Relaxed structures: CaMg2Pt

In CaMg2Pt, one Mg atom in 16 was replaced by Li or In. All runs used one cell of 32 atoms, in which the atoms and the lattice relaxed.

CaMg2Pt (Pnma), relaxed in HSE06:
{"group": "Pnma", "cell": {"a": 7.933, "b": 7.932, "c": 5.716}, "sites": [["Ca", "4c", 0.0334, 0.25, 0.0967], ["Mg", "8d", 0.1646, 0.0571, 0.6038], ["Pt", "4c", 0.127, 0.75, 0.3845]]}

Li substituting for Mg in CaMg2Pt (Pnma), 1 in 16, relaxed in r2SCAN:
32
Lattice="-7.8952 0.0121 5.6528 7.9052 0.0108 5.6669 0.0043 7.9414 5.6761" pbc="T T T"
Li 1.288 0.472 3.408
Mg 1.304 3.485 3.43
Pt -1.027 2.012 3.479
Pt -4.951 1.99 5.029
Mg -2.654 0.468 5.075
Mg 5.275 0.468 5.089
Pt 2.986 2.024 5.057
Mg -2.651 3.523 5.082
Ca -0.257 5.944 5.121
Ca 0.271 1.976 6.183
Mg 2.656 4.436 6.261
Pt 0.991 5.924 7.835
Mg -1.307 4.425 7.905
Mg 6.608 4.446 7.909
Mg -1.256 7.5 7.928
Ca -3.701 1.983 7.962
Ca 4.221 2.001 7.951
Ca -4.202 5.962 9.043
Mg 1.314 0.47 9.081
Pt -0.989 1.991 9.13
Mg 1.306 3.514 9.086
Ca 3.67 5.985 9.052
Mg -2.613 3.539 10.736
Ca -0.229 6.007 10.761
Ca 0.276 1.997 11.891
Mg 2.652 4.444 11.922
Mg -5.264 7.492 11.921
Mg 2.669 7.512 11.921
Pt -2.937 5.974 11.968
Pt 4.959 5.974 11.978
Pt 1.014 5.979 13.509
Mg -1.297 7.501 13.574

Li substituting for Mg in CaMg2Pt (Pnma), 1 in 16, relaxed in PBEsol:
32
Lattice="-7.8437 0.0101 5.5916 7.8498 0.0073 5.6002 0.0017 7.9479 5.6081" pbc="T T T"
Li 1.285 0.471 3.376
Pt -1.016 2.009 3.42
Mg 1.302 3.486 3.395
Mg -2.63 0.467 5.01
Mg 5.245 0.466 5.023
Pt -4.916 1.99 4.99
Pt 2.964 2.018 5.012
Mg -2.626 3.526 5.016
Ca -0.249 5.95 5.059
Ca 0.259 1.974 6.115
Mg 2.626 4.437 6.193
Mg -1.308 4.427 7.806
Mg 6.551 4.444 7.809
Pt 0.981 5.932 7.767
Mg -1.256 7.506 7.829
Ca -3.688 1.982 7.871
Ca 4.181 1.997 7.855
Ca -4.169 5.966 8.942
Ca 3.654 5.987 8.949
Mg 1.31 0.466 8.984
Pt -0.983 1.99 9.007
Mg 1.302 3.516 8.989
Mg -2.592 3.537 10.606
Ca -0.225 6.009 10.636
Ca 0.264 1.992 11.757
Mg 2.623 4.442 11.791
Pt -2.926 5.976 11.812
Pt 4.918 5.977 11.82
Mg -5.241 7.499 11.799
Mg 2.632 7.513 11.781
Pt 0.999 5.977 13.374
Mg -1.301 7.504 13.412

Li substituting for Mg in CaMg2Pt (Pnma), 1 in 16, relaxed in HSE06:
32
Lattice="-7.9162 0.0106 5.6932 7.923 0.0112 5.7028 0.0037 7.9471 5.7136" pbc="T T T"
Li 1.284 0.471 3.427
Pt -1.035 2.012 3.513
Mg 1.304 3.488 3.452
Mg -2.666 0.464 5.109
Mg 5.285 0.466 5.123
Pt -4.968 1.989 5.053
Pt 2.991 2.029 5.084
Mg -2.662 3.528 5.116
Ca -0.261 5.947 5.152
Ca 0.271 1.978 6.227
Mg 2.666 4.438 6.303
Pt 0.994 5.924 7.877
Ca -3.712 1.983 8.014
Ca 4.23 2 8.002
Mg -1.31 4.424 7.959
Mg 6.626 4.445 7.96
Mg -1.255 7.508 7.982
Mg 1.311 0.465 9.141
Mg 1.304 3.518 9.147
Ca -4.216 5.966 9.106
Ca 3.676 5.991 9.114
Pt -0.998 1.991 9.202
Mg -2.622 3.544 10.808
Ca -0.231 6.014 10.831
Ca 0.278 1.997 11.972
Mg 2.659 4.443 12.001
Mg -5.277 7.501 12.005
Mg 2.674 7.519 11.999
Pt -2.943 5.978 12.058
Pt 4.972 5.98 12.065
Pt 1.017 5.98 13.591
Mg -1.3 7.508 13.666

In substituting for Mg in CaMg2Pt (Pnma), 1 in 16, relaxed in r2SCAN:
32
Lattice="-7.9249 -0.0011 5.6635 7.9293 0.0121 5.6696 0.0089 7.9366 5.6744" pbc="T T T"
In 1.352 0.436 3.405
Pt -1.007 2 3.491
Pt -4.972 1.989 5.008
Mg -2.668 0.471 5.079
Mg 5.296 0.472 5.105
Pt 2.999 2.021 5.062
Mg -2.661 3.516 5.072
Ca -0.259 5.927 5.119
Ca 0.273 1.987 6.206
Mg 2.672 4.435 6.258
Pt 0.997 5.9 7.833
Mg -1.311 4.417 7.912
Mg 6.619 4.434 7.918
Mg -1.303 7.479 7.928
Ca -3.705 1.973 7.957
Ca 4.223 2 7.957
Mg 1.301 0.455 9.09
Pt -1.004 1.981 9.148
Mg -6.604 3.5 9.079
Mg 1.299 3.509 9.083
Ca -4.219 5.955 9.051
Ca 3.694 5.986 9.053
Mg -2.639 3.529 10.759
Ca -0.245 5.977 10.797
Ca 0.283 2.002 11.887
Mg 2.671 4.438 11.923
Mg -5.268 7.491 11.93
Mg 2.659 7.492 11.925
Pt -2.951 5.982 11.989
Pt 4.971 5.972 11.981
Pt 1.013 5.95 13.528
Mg -1.295 7.485 13.589

In substituting for Mg in CaMg2Pt (Pnma), 1 in 16, relaxed in PBEsol:
32
Lattice="-7.8673 -0.0022 5.6018 7.8717 0.0108 5.608 0.0088 7.9468 5.6109" pbc="T T T"
In 1.347 0.437 3.378
Pt -0.992 1.998 3.433
Mg -2.637 0.467 5.016
Mg 5.262 0.47 5.038
Pt -4.93 1.991 4.972
Pt 2.975 2.017 5.017
Mg -2.631 3.521 5.01
Ca -0.249 5.94 5.059
Ca 0.264 1.985 6.144
Mg 2.644 4.439 6.196
Mg -1.308 4.422 7.816
Mg 6.562 4.438 7.823
Pt 0.988 5.918 7.768
Mg -1.303 7.489 7.831
Ca -3.686 1.975 7.865
Ca 4.187 2.001 7.867
Mg 1.302 0.455 8.998
Pt -0.993 1.983 9.029
Mg -6.549 3.507 8.99
Mg 1.299 3.514 8.992
Ca -4.181 5.962 8.956
Ca 3.673 5.993 8.958
Mg -2.612 3.531 10.632
Ca -0.237 5.982 10.674
Ca 0.274 1.999 11.762
Mg 2.642 4.441 11.799
Pt -2.933 5.983 11.838
Pt 4.933 5.977 11.833
Mg -5.237 7.5 11.806
Mg 2.631 7.499 11.802
Pt 1.003 5.957 13.399
Mg -1.295 7.493 13.432

In substituting for Mg in CaMg2Pt (Pnma), 1 in 16, relaxed in HSE06:
32
Lattice="-7.9428 -0.0003 5.7039 7.9431 0.0088 5.7044 0.0048 7.9434 5.7102" pbc="T T T"
In 1.339 0.432 3.429
Pt -1.01 2.002 3.523
Pt -4.987 1.989 5.033
Mg -2.674 0.468 5.114
Mg 5.299 0.466 5.133
Pt 2.992 2.009 5.075
Mg -2.671 3.523 5.104
Ca -0.262 5.933 5.152
Ca 0.272 1.993 6.251
Mg 2.675 4.43 6.298
Pt 1.003 5.914 7.88
Ca -3.712 1.974 8.007
Ca 4.23 2 8.005
Mg -1.312 4.419 7.963
Mg 6.629 4.432 7.969
Mg -1.309 7.49 7.978
Mg 1.296 0.451 9.149
Mg -6.624 3.507 9.14
Mg 1.298 3.515 9.14
Ca -4.232 5.96 9.115
Ca 3.698 5.99 9.112
Pt -1.012 1.985 9.219
Mg -2.659 3.532 10.831
Ca -0.257 5.974 10.87
Ca 0.279 2.006 11.963
Mg 2.677 4.436 12
Mg -5.278 7.499 12.008
Mg 2.659 7.496 12.004
Pt -2.96 5.985 12.078
Pt 4.981 5.976 12.069
Pt 1.014 5.952 13.609
Mg -1.299 7.495 13.677
